Relaxed structures: Pnna SnWO4(110) on P213 OsSi(110)

1 cell of SnWO4(110) on 2 of OsSi(110), with [001] along [001]; the film is strained by +3.8% and −4.7% in the plane and +1.3% along its normal. The learned potential PET-MAD placed the film on the substrate, for up to three pairs of terminations. DFT then relaxed up to 6 Å on each side of the interface, with the rest of the substrate held and the rest of the film rigid, and the same atoms of each slab alone.

The strained slab of Pnna SnWO4(110) alone (72 O, 18 Sn and 18 W atoms), relaxed in r2SCAN+rVV10:
108
Lattice="4.7442 0 0 0 13.4185 0 0 0 40.32" pbc="T T F"
O 1.6 12.953 6.96
O 3.053 1.429 8.534
W 2.237 13.248 8.509
O 3.321 11.893 8.988
O 0.865 13.293 9.725
O 0.653 10.685 9.843
Sn 4.336 2.195 10.097
Sn 2.177 9.327 10.185
O 1.156 4.887 10.314
W 4.485 11.972 10.774
O 3.598 0.23 11.102
O 2.773 2.884 11.353
O 3.536 5.628 11.395
O 3.125 10.829 11.424
W 2.091 4.687 11.734
O 1.369 9.195 12.177
O 0.726 11.859 12.252
Sn 2.159 1.114 12.557
Sn 4.513 7.467 12.601
O 0.786 3.441 12.899
O 1.282 6.079 12.869
W 2.095 10.572 13.315
O 3.085 4.303 13.714
O 2.886 12.178 13.695
O 3.735 1.607 13.848
O 3.309 9.48 14.071
W 4.427 3.312 14.324
O 0.899 10.523 14.65
O 0.495 7.877 14.823
Sn 1.969 6.263 14.997
Sn 4.342 12.899 15.136
O 0.493 4.714 15.351
O 0.92 2.084 15.499
W 4.477 9.261 15.822
O 3.343 3.085 16.061
O 3.714 10.969 16.286
O 2.851 0.4 16.41
O 3.228 8.269 16.654
W 2.095 2.041 16.859
O 0.903 9.28 17.201
O 1.314 6.633 17.366
Sn 4.585 5.024 17.543
Sn 2.214 11.658 17.68
O 1.314 3.473 17.892
O 0.887 0.84 18.042
W 2.075 8.018 18.365
O 3.212 1.847 18.605
O 2.841 9.722 18.827
O 3.704 12.575 18.949
O 3.329 7.028 19.197
W 4.454 0.8 19.404
O 0.899 8.036 19.737
O 0.495 5.391 19.91
Sn 1.969 3.777 20.085
Sn 4.342 10.412 20.223
O 0.493 2.228 20.439
O 0.92 13.017 20.586
W 4.477 6.775 20.909
O 3.343 0.599 21.149
O 3.714 8.482 21.373
O 2.851 11.332 21.497
O 3.228 5.782 21.742
W 2.095 12.974 21.946
O 0.903 6.793 22.288
O 1.314 4.147 22.453
Sn 4.585 2.538 22.63
Sn 2.214 9.172 22.767
O 1.314 0.987 22.979
O 0.887 11.772 23.13
W 2.075 5.532 23.452
O 3.212 12.779 23.692
O 2.841 7.236 23.914
O 3.704 10.088 24.036
O 3.329 4.542 24.285
W 4.454 11.733 24.491
O 0.899 5.55 24.825
O 0.495 2.905 24.997
Sn 1.969 1.291 25.172
Sn 4.342 7.926 25.31
O 0.493 13.16 25.526
O 0.92 10.531 25.674
W 4.466 4.258 26.019
O 3.334 11.542 26.252
O 3.72 6.022 26.459
O 2.88 8.855 26.598
O 3.214 3.265 26.781
W 2.11 10.446 27.005
O 0.919 4.308 27.345
O 1.314 1.552 27.448
Sn 4.617 0.066 27.667
Sn 2.177 6.424 27.861
O 0.728 9.206 28.057
O 1.393 11.871 28.117
W 2.083 2.892 28.63
O 3.121 10.216 28.892
O 2.863 4.694 29.027
O 3.647 7.424 29.229
O 3.295 1.874 29.322
W 4.499 9.089 29.549
O 0.87 2.965 29.857
Sn 2.208 11.752 30.132
Sn 4.441 5.376 30.258
O 0.652 10.418 30.445
O 0.944 7.812 30.579
O 3.388 9.144 31.353
O 3.066 6.188 31.787
W 2.282 7.799 31.817
O 1.624 8.1 33.36
